Relaxed structures from a DFT study of SiMe3(NMe2) adsorbed on bare monoclinic HfO2(001)

They can include metastable forms and reference structures, such as a clean host or a free molecule. Learned potentials proposed many of the starting structures, and made any amorphous part.

A slab (C5H15Hf32NO64Si), relaxed in r2SCAN+rVV10 with the first 24 atoms held:
118
Lattice="10.179 0 0 0 10.3684 0 0 0 31" pbc="T T F"
O 4.043 3.686 5
O 9.132 3.686 5
O 4.043 8.87 5
O 9.132 8.87 5
O 1.29 1.035 5.263
O 6.38 1.035 5.263
O 1.29 6.219 5.263
O 6.38 6.219 5.263
Hf 2.806 4.949 5.895
Hf 7.896 4.949 5.895
Hf 2.806 10.133 5.895
Hf 7.896 10.133 5.895
Hf 0.106 2.399 6.099
Hf 5.196 2.399 6.099
Hf 0.106 7.583 6.099
Hf 5.196 7.583 6.099
O 1.55 3.67 6.667
O 6.64 3.67 6.667
O 1.55 8.854 6.667
O 6.64 8.854 6.667
O 3.633 1.3 6.998
O 8.723 1.3 6.998
O 3.633 6.484 6.998
O 8.723 6.484 6.998
O 3.923 3.966 7.595
O 9.015 3.969 7.595
O 3.918 9.146 7.616
O 9.017 9.151 7.584
O 0.868 1.608 7.985
O 5.961 1.603 7.992
O 0.876 6.789 7.982
O 5.968 6.778 7.983
Hf 2.458 2.82 8.474
Hf 7.548 2.822 8.473
Hf 2.447 8.011 8.494
Hf 7.561 7.991 8.464
Hf 4.755 0.235 8.82
Hf 9.815 0.249 8.811
Hf 4.738 5.425 8.811
Hf 9.842 5.424 8.816
O 1.229 4.178 9.307
O 6.31 4.175 9.299
O 1.229 9.392 9.297
O 6.324 9.354 9.286
O 3.201 1.311 9.699
O 8.257 1.322 9.726
O 3.211 6.516 9.724
O 8.299 6.504 9.714
O 3.576 3.854 10.217
O 8.664 3.862 10.207
O 8.699 9.056 10.184
O 3.579 9.062 10.278
O 0.426 1.035 10.635
O 0.499 6.229 10.625
O 5.559 6.189 10.644
O 5.527 0.976 10.681
Hf 7.131 4.948 11.113
Hf 2.041 4.955 11.139
Hf 7.133 10.114 11.111
Hf 2.042 10.227 11.108
Hf 4.294 2.359 11.481
Hf 9.378 2.38 11.488
Hf 4.357 7.554 11.471
Hf 9.466 7.595 11.452
O 5.977 8.706 11.93
O 5.882 3.598 11.963
O 0.735 3.664 11.973
O 0.899 8.82 11.972
O 2.671 1.425 12.235
O 2.875 6.448 12.348
O 7.984 6.426 12.3
O 7.899 1.207 12.356
O 3.129 3.944 12.922
O 8.214 3.886 12.924
O 8.335 9.048 12.873
O 0.194 6.745 13.248
O 3.223 9.202 13.187
O 0.067 1.529 13.303
O 5.159 1.508 13.347
O 5.239 6.7 13.306
Hf 6.871 7.803 13.748
Hf 1.655 2.691 13.781
Hf 6.582 2.863 13.842
Hf 1.547 8.108 13.874
Hf 9.24 5.32 13.983
Hf 8.949 0.28 14.057
Hf 3.897 5.486 14.053
Hf 4.225 0.111 14.389
O 5.925 9.293 14.643
O 0.513 4.114 14.694
O 5.376 4.18 14.711
O 0.284 9.391 14.725
O 2.769 1.467 14.89
O 7.973 6.519 14.918
O 7.745 1.616 14.953
O 2.662 6.773 14.957
H 4.351 7.329 16.196
H 6.061 6.876 16.449
H 7.405 0.16 16.613
H 2.257 0.218 16.741
H 5.681 1.558 16.724
H 7.892 8.823 16.734
N 4.351 10.265 16.735
H 3.951 1.976 16.808
C 5.182 7.343 16.904
H 2.75 8.9 17.038
C 4.715 1.281 17.155
C 7.329 9.627 17.223
C 2.986 9.949 17.242
Si 5.559 9.081 17.467
H 4.887 6.722 17.754
H 4.794 1.35 18.245
H 7.81 9.827 18.183
H 2.923 10.114 18.321
C 5.241 9.12 19.32
H 4.262 8.728 19.599
H 5.989 8.469 19.783
H 5.36 10.107 19.772

A slab (C5H15Hf32NO64Si), relaxed in r2SCAN+rVV10 with the first 24 atoms held:
118
Lattice="10.179 0 0 0 10.3684 0 0 0 31" pbc="T T F"
O 4.043 3.686 5
O 9.132 3.686 5
O 4.043 8.87 5
O 9.132 8.87 5
O 1.29 1.035 5.263
O 6.38 1.035 5.263
O 1.29 6.219 5.263
O 6.38 6.219 5.263
Hf 2.806 4.949 5.895
Hf 7.896 4.949 5.895
Hf 2.806 10.133 5.895
Hf 7.896 10.133 5.895
Hf 0.106 2.399 6.099
Hf 5.196 2.399 6.099
Hf 0.106 7.583 6.099
Hf 5.196 7.583 6.099
O 1.55 3.67 6.667
O 6.64 3.67 6.667
O 1.55 8.854 6.667
O 6.64 8.854 6.667
O 3.633 1.3 6.998
O 8.723 1.3 6.998
O 3.633 6.484 6.998
O 8.723 6.484 6.998
O 3.923 3.966 7.595
O 9.015 3.969 7.595
O 3.918 9.146 7.616
O 9.016 9.151 7.584
O 0.868 1.608 7.986
O 5.961 1.603 7.992
O 0.876 6.789 7.982
O 5.968 6.778 7.983
Hf 2.458 2.82 8.474
Hf 7.548 2.823 8.473
Hf 2.447 8.011 8.494
Hf 7.561 7.991 8.464
Hf 4.755 0.235 8.82
Hf 9.815 0.249 8.811
Hf 4.738 5.426 8.811
Hf 9.842 5.424 8.816
O 1.229 4.178 9.307
O 6.31 4.176 9.299
O 1.228 9.392 9.297
O 6.323 9.354 9.287
O 3.2 1.311 9.699
O 8.257 1.323 9.727
O 3.211 6.516 9.724
O 8.299 6.504 9.714
O 3.576 3.854 10.217
O 8.664 3.863 10.208
O 8.699 9.056 10.184
O 3.579 9.062 10.278
O 0.426 1.036 10.635
O 0.499 6.229 10.625
O 5.558 6.189 10.644
O 5.526 0.976 10.681
Hf 7.131 4.948 11.113
Hf 2.041 4.955 11.139
Hf 7.133 10.114 11.111
Hf 2.042 10.228 11.107
Hf 4.294 2.36 11.481
Hf 9.377 2.38 11.488
Hf 4.357 7.554 11.471
Hf 9.466 7.595 11.452
O 5.977 8.707 11.931
O 5.882 3.598 11.963
O 0.735 3.665 11.972
O 0.899 8.82 11.972
O 2.67 1.425 12.235
O 2.875 6.448 12.348
O 7.983 6.427 12.301
O 7.898 1.208 12.357
O 3.129 3.945 12.922
O 8.213 3.887 12.924
O 8.335 9.049 12.873
O 0.193 6.745 13.248
O 3.222 9.202 13.188
O 0.066 1.53 13.303
O 5.158 1.509 13.348
O 5.238 6.701 13.307
Hf 6.871 7.804 13.75
Hf 1.655 2.692 13.781
Hf 6.581 2.863 13.842
Hf 1.546 8.109 13.874
Hf 9.24 5.321 13.984
Hf 8.947 0.281 14.057
Hf 3.896 5.487 14.054
Hf 4.224 0.111 14.389
O 5.925 9.293 14.646
O 0.512 4.114 14.694
O 5.376 4.18 14.711
O 0.283 9.392 14.726
O 2.768 1.468 14.89
O 7.973 6.521 14.918
O 7.743 1.616 14.954
O 2.661 6.773 14.957
H 4.362 7.324 16.189
H 6.073 6.882 16.452
H 7.386 0.179 16.63
H 2.235 0.182 16.717
H 7.883 8.847 16.742
N 4.333 10.256 16.735
H 5.639 1.568 16.752
H 3.904 1.959 16.826
C 5.188 7.342 16.903
H 2.746 8.868 17.002
C 4.674 1.272 17.173
C 7.313 9.643 17.234
C 2.966 9.917 17.22
Si 5.546 9.081 17.471
H 4.892 6.716 17.749
H 7.789 9.839 18.198
H 4.745 1.332 18.264
H 2.885 10.069 18.3
C 5.221 9.114 19.322
H 4.243 8.716 19.598
H 5.971 8.463 19.784
H 5.334 10.099 19.779

A slab (C5H15Hf32NO64Si), relaxed in r2SCAN+rVV10 with the first 24 atoms held:
118
Lattice="10.179 0 0 0 10.3684 0 0 0 31" pbc="T T F"
O 4.043 3.686 5
O 9.132 3.686 5
O 4.043 8.87 5
O 9.132 8.87 5
O 1.29 1.035 5.263
O 6.38 1.035 5.263
O 1.29 6.219 5.263
O 6.38 6.219 5.263
Hf 2.806 4.949 5.895
Hf 7.896 4.949 5.895
Hf 2.806 10.133 5.895
Hf 7.896 10.133 5.895
Hf 0.106 2.399 6.099
Hf 5.196 2.399 6.099
Hf 0.106 7.583 6.099
Hf 5.196 7.583 6.099
O 1.55 3.67 6.667
O 6.64 3.67 6.667
O 1.55 8.854 6.667
O 6.64 8.854 6.667
O 3.633 1.3 6.998
O 8.723 1.3 6.998
O 3.633 6.484 6.998
O 8.723 6.484 6.998
O 3.925 3.966 7.595
O 9.018 3.967 7.583
O 9.02 9.15 7.587
O 3.921 9.152 7.606
O 0.873 1.605 7.989
O 5.956 1.607 7.999
O 0.872 6.792 7.984
O 5.96 6.79 7.992
Hf 2.463 2.817 8.475
Hf 7.555 2.818 8.463
Hf 2.455 8.007 8.482
Hf 7.557 8.001 8.467
Hf 4.743 0.238 8.828
Hf 9.84 0.234 8.817
Hf 4.742 5.423 8.815
Hf 9.832 5.425 8.81
O 1.239 4.195 9.277
O 6.324 4.188 9.276
O 1.239 9.375 9.295
O 6.332 9.377 9.275
O 3.19 1.318 9.736
O 8.282 1.323 9.727
O 3.192 6.503 9.733
O 8.286 6.508 9.724
O 3.584 3.851 10.218
O 8.675 3.865 10.18
O 3.587 9.048 10.24
O 8.692 9.051 10.193
O 0.456 1.006 10.647
O 0.471 6.205 10.632
O 5.526 0.973 10.685
O 5.534 6.168 10.658
Hf 7.124 4.937 11.105
Hf 2.055 4.974 11.103
Hf 7.134 10.124 11.107
Hf 2.057 10.166 11.141
Hf 9.386 2.37 11.441
Hf 4.298 2.354 11.493
Hf 4.324 7.551 11.483
Hf 9.43 7.571 11.457
O 5.927 3.539 11.915
O 0.808 3.607 11.903
O 5.958 8.713 11.899
O 0.863 8.765 11.944
O 7.909 1.231 12.344
O 7.938 6.418 12.332
O 2.804 1.266 12.369
O 2.837 6.43 12.366
O 3.155 3.919 12.937
O 8.263 3.886 12.873
O 8.291 9.073 12.894
O 3.195 9.098 13.027
O 0.104 1.54 13.246
O 0.14 6.71 13.261
O 5.217 6.697 13.288
O 5.178 1.544 13.358
Hf 1.532 2.849 13.765
Hf 6.726 2.758 13.789
Hf 6.74 7.921 13.772
Hf 1.62 7.96 13.824
Hf 9.081 0.229 14.039
Hf 9.048 5.432 14.008
Hf 3.99 5.402 14.087
Hf 4.036 0.212 14.217
O 5.634 4.193 14.613
O 5.636 9.315 14.604
O 0.346 4.171 14.656
O 0.412 9.32 14.664
O 7.851 1.493 14.942
O 2.582 1.563 14.927
O 7.855 6.688 14.949
O 2.755 6.69 14.959
H 2.375 4.046 15.949
H 4.144 3.605 15.974
H 2.508 9.28 16.358
H 0.76 0.35 16.529
N 4.029 0.392 16.498
H 0.358 2.068 16.533
C 3.196 3.587 16.526
H 4.155 8.647 16.627
H 6.043 10.192 16.733
Si 2.784 1.762 16.922
C 3.459 9.449 16.88
C 0.958 1.297 17.036
H 5.74 1.551 16.957
C 5.346 0.55 17.149
H 3.316 4.209 17.415
H 3.239 9.404 17.952
H 0.596 1.225 18.063
H 5.267 0.41 18.229
C 3.193 1.851 18.797
H 4.176 2.271 19.026
H 2.452 2.521 19.244
H 3.108 0.897 19.327

A slab (C5H15Hf32NO64Si), relaxed in r2SCAN+rVV10 with the first 24 atoms held:
118
Lattice="10.179 0 0 0 10.3684 0 0 0 31" pbc="T T F"
O 4.043 3.686 5
O 9.132 3.686 5
O 4.043 8.87 5
O 9.132 8.87 5
O 1.29 1.035 5.263
O 6.38 1.035 5.263
O 1.29 6.219 5.263
O 6.38 6.219 5.263
Hf 2.806 4.949 5.895
Hf 7.896 4.949 5.895
Hf 2.806 10.133 5.895
Hf 7.896 10.133 5.895
Hf 0.106 2.399 6.099
Hf 5.196 2.399 6.099
Hf 0.106 7.583 6.099
Hf 5.196 7.583 6.099
O 1.55 3.67 6.667
O 6.64 3.67 6.667
O 1.55 8.854 6.667
O 6.64 8.854 6.667
O 3.633 1.3 6.998
O 8.723 1.3 6.998
O 3.633 6.484 6.998
O 8.723 6.484 6.998
O 3.925 3.965 7.593
O 9.016 3.969 7.592
O 3.918 9.147 7.613
O 9.016 9.15 7.589
O 0.868 1.608 7.988
O 5.961 1.602 7.992
O 0.874 6.792 7.982
O 5.967 6.781 7.984
Hf 2.459 2.82 8.473
Hf 7.549 2.822 8.47
Hf 2.447 8.012 8.492
Hf 7.559 7.994 8.467
Hf 4.75 0.236 8.821
Hf 9.824 0.245 8.815
Hf 4.739 5.424 8.809
Hf 9.838 5.426 8.814
O 1.234 4.189 9.296
O 6.312 4.179 9.293
O 1.232 9.388 9.3
O 6.322 9.356 9.289
O 3.2 1.315 9.704
O 8.265 1.325 9.728
O 3.207 6.513 9.727
O 8.294 6.507 9.72
O 3.579 3.857 10.213
O 8.665 3.867 10.201
O 8.694 9.055 10.196
O 3.581 9.061 10.27
O 0.432 1.022 10.639
O 0.492 6.227 10.624
O 5.555 6.186 10.643
O 5.527 0.977 10.679
Hf 7.126 4.944 11.116
Hf 2.045 4.968 11.126
Hf 7.129 10.119 11.113
Hf 2.046 10.209 11.128
Hf 4.291 2.358 11.476
Hf 9.379 2.378 11.47
Hf 4.355 7.557 11.469
Hf 9.453 7.584 11.459
O 0.757 3.649 11.939
O 5.967 8.718 11.935
O 5.902 3.569 11.95
O 0.887 8.795 11.965
O 2.694 1.402 12.254
O 7.975 6.414 12.318
O 7.898 1.218 12.357
O 2.863 6.462 12.356
O 3.138 3.947 12.913
O 8.233 3.876 12.918
O 8.313 9.054 12.894
O 3.2 9.199 13.142
O 0.08 1.531 13.274
O 0.184 6.72 13.252
O 5.249 6.684 13.282
O 5.157 1.501 13.351
Hf 1.614 2.747 13.76
Hf 6.642 2.797 13.818
Hf 6.819 7.847 13.777
Hf 1.595 8.035 13.849
Hf 9.011 0.254 14.046
Hf 9.171 5.358 14
Hf 3.947 5.451 14.049
Hf 4.139 0.165 14.369
O 0.457 4.129 14.686
O 5.468 4.158 14.67
O 0.345 9.345 14.698
O 5.778 9.259 14.675
O 2.695 1.512 14.883
O 7.924 6.573 14.934
O 7.781 1.531 14.956
O 2.733 6.727 14.963
H 4.281 3.224 16.404
H 1.049 0.211 16.487
H 4.39 8.43 16.573
H 2.7 8.975 16.644
N 4.152 0.162 16.727
H 2.594 3.654 16.71
H 6.211 10.056 16.741
C 3.708 9.147 17.031
H 5.853 1.377 17.113
H 0.657 1.83 17.051
C 3.469 3.143 17.129
C 5.526 0.347 17.268
C 1.216 0.921 17.298
Si 3.013 1.374 17.53
H 3.768 3.683 18.03
H 3.682 8.963 18.111
H 0.792 0.509 18.216
H 5.551 0.125 18.338
C 3.341 1.185 19.375
H 3.213 0.167 19.75
H 4.325 1.543 19.684
H 2.6 1.804 19.892

A slab (C5H15Hf32NO64Si), relaxed in r2SCAN+rVV10 with the first 24 atoms held:
118
Lattice="10.179 0 0 0 10.3684 0 0 0 31" pbc="T T F"
O 4.043 3.686 5
O 9.132 3.686 5
O 4.043 8.87 5
O 9.132 8.87 5
O 1.29 1.035 5.263
O 6.38 1.035 5.263
O 1.29 6.219 5.263
O 6.38 6.219 5.263
Hf 2.806 4.949 5.895
Hf 7.896 4.949 5.895
Hf 2.806 10.133 5.895
Hf 7.896 10.133 5.895
Hf 0.106 2.399 6.099
Hf 5.196 2.399 6.099
Hf 0.106 7.583 6.099
Hf 5.196 7.583 6.099
O 1.55 3.67 6.667
O 6.64 3.67 6.667
O 1.55 8.854 6.667
O 6.64 8.854 6.667
O 3.633 1.3 6.998
O 8.723 1.3 6.998
O 3.633 6.484 6.998
O 8.723 6.484 6.998
O 3.924 3.965 7.594
O 9.014 3.967 7.593
O 3.923 9.152 7.599
O 9.017 9.151 7.592
O 0.875 1.599 7.986
O 5.961 1.603 7.988
O 0.875 6.784 7.983
O 5.963 6.785 7.986
Hf 2.46 2.817 8.474
Hf 7.551 2.817 8.471
Hf 2.459 8.001 8.474
Hf 7.552 8.001 8.47
Hf 4.743 0.242 8.82
Hf 9.835 0.238 8.818
Hf 4.744 5.422 8.815
Hf 9.833 5.425 8.816
O 1.226 4.179 9.292
O 6.316 4.176 9.293
O 1.228 9.361 9.298
O 6.323 9.371 9.283
O 3.194 1.323 9.731
O 8.287 1.323 9.727
O 3.198 6.507 9.722
O 8.286 6.508 9.722
O 3.582 3.861 10.211
O 8.671 3.863 10.208
O 3.586 9.051 10.222
O 8.683 9.052 10.203
O 0.465 1.014 10.65
O 0.47 6.205 10.639
O 5.549 6.186 10.646
O 5.549 1.006 10.656
Hf 7.128 4.949 11.117
Hf 2.042 4.957 11.116
Hf 2.042 10.139 11.125
Hf 7.133 10.133 11.112
Hf 4.314 2.37 11.475
Hf 9.401 2.372 11.467
Hf 4.328 7.556 11.465
Hf 9.42 7.567 11.463
O 0.797 3.61 11.949
O 5.941 8.74 11.917
O 5.899 3.594 11.955
O 0.834 8.776 11.962
O 7.932 1.224 12.349
O 2.857 6.417 12.339
O 7.949 6.415 12.334
O 2.852 1.218 12.359
O 3.141 3.897 12.919
O 8.232 3.889 12.925
O 8.266 9.073 12.916
O 3.16 9.083 12.97
O 0.127 1.528 13.277
O 5.206 1.538 13.296
O 0.148 6.718 13.27
O 5.228 6.717 13.279
Hf 1.564 2.819 13.828
Hf 6.664 2.801 13.838
Hf 6.709 7.966 13.809
Hf 1.588 7.986 13.853
Hf 9.047 0.245 14.046
Hf 3.974 5.42 14.031
Hf 9.074 5.421 14.024
Hf 3.951 0.258 14.085
O 5.56 9.38 14.587
O 0.388 4.166 14.694
O 5.486 4.162 14.685
O 0.384 9.348 14.68
O 7.833 1.534 14.945
O 2.725 1.596 14.938
O 2.711 6.638 14.937
O 7.847 6.662 14.934
H 3.621 8.82 15.768
H 5.863 1.133 16.317
H 7.463 9.112 16.259
H 5.526 7.151 16.353
H 2.54 10.165 16.384
C 3.206 9.338 16.647
H 4.41 1.896 17.02
H 2.582 8.579 17.125
C 5.243 1.217 17.217
C 5.604 7.377 17.435
C 7.271 9.127 17.357
N 5.92 8.763 17.694
H 7.505 10.135 17.7
H 6.378 6.716 17.835
H 7.985 8.427 17.801
Si 4.621 9.914 17.766
H 4.648 7.105 17.888
H 5.878 1.683 17.975
H 3.044 0.316 19.517
C 3.911 10.02 19.489
H 3.587 9.038 19.842
H 4.651 0.03 20.197
